Relaxed structures: Ibam Ba2ZnAs2(010) on P42/nmc ZrO2(101)

1 cell of Ba2ZnAs2(010) on 2 of ZrO2(101), with [001] along [10-1]; the film is strained by +4.5% and −3.4% in the plane and −0.5% along its normal. The learned potential PET-MAD placed the film on the substrate, for up to three pairs of terminations. DFT then relaxed up to 6 Å on each side of the interface, with the rest of the substrate held and the rest of the film rigid, and the same atoms of each slab alone.

The interface (16 As, 16 Ba, 56 O, 8 Zn and 28 Zr atoms), relaxed in r2SCAN+rVV10:
124
Lattice="0 6.3232 0 -7.1917 0 0 0 0 60.48" pbc="T T F"
O -5.413 5.756 7.561
O -1.818 5.756 7.561
O -7.19 2.259 7.776
O -3.594 2.259 7.776
Zr -5.399 1.315 8.39
Zr -1.803 1.315 8.39
Zr -7.173 4.576 8.507
Zr -3.577 4.576 8.507
O -5.387 3.701 9.079
O -1.791 3.701 9.079
O -3.604 0.112 9.338
O -0.009 0.112 9.338
O -5.399 1.537 10.474
O -1.803 1.537 10.474
O -7.187 4.298 10.742
O -3.591 4.298 10.742
Zr -5.392 3.415 11.335
Zr -1.796 3.415 11.335
Zr -7.19 0.289 11.389
Zr -3.594 0.289 11.389
O -5.393 5.743 11.961
O -1.797 5.743 11.961
O -3.597 2.171 12.241
O -0.001 2.171 12.241
O -5.394 3.611 13.424
O -1.798 3.611 13.424
O -3.596 0.022 13.719
O 0 0.022 13.719
Zr -3.596 2.328 14.311
Zr 0 2.328 14.311
Zr -5.394 5.489 14.311
Zr -1.798 5.489 14.311
O -5.394 1.471 14.903
O -1.798 1.471 14.903
O -3.596 4.206 15.198
O 0 4.206 15.198
O -5.394 5.655 16.382
O -1.798 5.655 16.382
O -3.596 2.067 16.677
O 0 2.067 16.677
Zr -5.394 1.211 17.269
Zr -1.798 1.211 17.269
Zr -3.596 4.372 17.269
Zr 0 4.372 17.269
O -5.394 3.516 17.861
O -1.798 3.516 17.861
O -3.596 6.251 18.156
O 0 6.251 18.156
O -5.394 1.377 19.34
O -1.798 1.377 19.34
O -3.596 4.112 19.635
O 0 4.112 19.635
Zr -3.596 0.094 20.227
Zr 0 0.094 20.227
Zr -5.394 3.256 20.227
Zr -1.798 3.256 20.227
O -5.394 5.561 20.819
O -1.798 5.561 20.819
O -3.596 1.973 21.114
O 0 1.973 21.114
O -5.436 3.4 22.316
O -1.762 3.45 22.291
O -7.152 6.112 22.57
O -3.638 6.16 22.604
Zr -5.399 5.264 23.103
Zr -3.535 2.098 23.181
Zr -0.064 2.213 23.198
Zr -1.774 5.349 23.257
O -1.772 1.198 23.512
O -5.418 1.342 23.855
O -3.51 4.003 24.026
O -0.132 4.044 24.185
O -5.373 5.383 25.148
O -1.883 5.606 25.381
O -3.441 1.746 25.506
O -0.15 1.868 25.578
Zr -5.394 0.996 25.904
Zr -3.641 4.272 26.023
Zr -7.182 4.214 26.294
Zr -1.773 1.024 26.545
O -5.335 3.161 26.666
O -1.874 3.423 26.909
O -7.005 6.143 27.022
O -3.927 5.987 27.158
Ba -5.701 0.744 29.268
Ba -2.969 4.083 29.327
As -2.083 0.915 29.511
As -6.535 3.977 29.641
Zn -0.704 2.43 31.035
Zn -0.695 5.567 31.059
As -6.503 0.835 32.526
As -2.194 4.026 32.5
Ba -2.913 0.862 32.884
Ba -5.709 3.996 32.909
Ba -6.538 0.844 35.886
Ba -2.118 4.016 35.888
As -2.91 0.865 36.28
As -5.748 3.993 36.283
Zn -4.326 2.429 37.741
Zn -4.328 5.592 37.727
As -5.748 0.833 39.182
As -2.903 4.025 39.181
Ba -2.114 0.852 39.579
Ba -6.539 4.007 39.577
Ba -5.713 0.855 42.569
Ba -2.942 4.005 42.567
As -2.153 0.831 42.964
As -6.506 4.026 42.961
Zn -0.732 2.43 44.408
Zn -0.73 5.59 44.422
As -6.499 0.863 45.862
As -2.152 3.994 45.863
Ba -2.943 0.846 46.258
Ba -5.71 4.013 46.26
Ba -6.616 0.85 49.209
Ba -2.055 4.01 49.215
As -2.871 0.846 49.624
As -5.797 4.009 49.624
Zn -4.334 2.429 50.966
Zn -4.337 5.593 50.967
As -5.746 0.848 52.449
As -2.925 4.007 52.451
Ba -2.334 0.846 52.931
Ba -6.335 4.01 52.928

The strained slab of Ibam Ba2ZnAs2(010) alone (16 As, 16 Ba and 8 Zn atoms), relaxed in r2SCAN+rVV10:
40
Lattice="0 6.3232 0 -7.1917 0 0 0 0 38.4" pbc="T T F"
Ba -5.895 0.886 7.375
Ba -2.833 4.049 7.377
As -2.209 0.887 7.787
As -6.517 4.048 7.788
Zn -0.767 2.468 9.248
Zn -0.766 5.628 9.248
As -6.507 0.886 10.638
As -2.219 4.05 10.639
Ba -3.026 0.889 11.016
Ba -5.7 4.046 11.02
Ba -6.577 0.881 14.014
Ba -2.157 4.053 14.015
As -2.95 0.902 14.407
As -5.788 4.03 14.411
Zn -4.365 2.466 15.868
Zn -4.367 5.629 15.855
As -5.788 0.87 17.31
As -2.942 4.062 17.308
Ba -2.154 0.889 17.706
Ba -6.579 4.045 17.704
Ba -5.753 0.892 20.697
Ba -2.982 4.043 20.695
As -2.192 0.868 21.092
As -6.546 4.063 21.088
Zn -0.771 2.468 22.536
Zn -0.769 5.627 22.549
As -6.538 0.9 23.989
As -2.192 4.032 23.991
Ba -2.983 0.883 24.385
Ba -5.75 4.05 24.387
Ba -6.655 0.888 27.336
Ba -2.094 4.047 27.343
As -2.911 0.883 27.751
As -5.837 4.046 27.752
Zn -4.374 2.466 29.093
Zn -4.376 5.63 29.094
As -5.785 0.885 30.576
As -2.964 4.045 30.578
Ba -2.373 0.884 31.059
Ba -6.374 4.047 31.055
